Relaxed point defects in ZnAl15Ir16 (Fm-3m)

Each is one defect in a periodic cell, named by the atoms that it adds and removes. Nearby atoms may have rearranged, and its site needn't be the most stable one. Unless it was free, the lattice is the bulk crystal's, which may come from another functional.

One interstitial H atom (Al15HIr16Zn), relaxed in r2SCAN with the lattice free:
33
Lattice="5.9659 -0.0001 -5.9659 0.0012 -6.0866 5.9671 -5.9683 0 -5.9683" pbc="T T T"
H -1.508 0 -10.407
Al -3.007 0 -8.909
Al 0.018 0 -8.925
Al 2.985 0 -8.932
Ir -1.49 -1.513 -7.451
Ir 1.484 -1.516 -7.431
Al -2.994 -3.014 -5.953
Al 0.005 -3.027 -5.953
Zn -5.952 0 -5.964
Al 2.977 0 -5.965
Al -3.001 0 -5.94
Al -0.006 0 -5.941
Ir -1.489 -1.48 -4.458
Ir 1.504 -1.513 -4.457
Ir 1.486 -4.545 -4.437
Ir -1.506 -4.403 -4.441
Ir 4.461 -1.684 -4.44
Ir -4.481 -1.542 -4.438
Al -5.961 -3.073 -2.954
Al 2.972 -3.072 -2.951
Al -2.995 -3.015 -2.952
Al 0.006 -3.014 -2.953
Al -0.008 0 -2.946
Ir -1.489 -4.574 -1.484
Ir 1.485 -4.571 -1.464
Ir -4.464 -4.546 -1.483
Ir 4.458 -4.545 -1.465
Ir -1.509 -1.542 -1.466
Ir 1.503 -1.541 -1.482
Al -2.993 -3.073 0.014
Al 0.007 -3.06 0.014
Ir -1.488 -4.607 1.509
Ir 1.505 -4.574 1.51
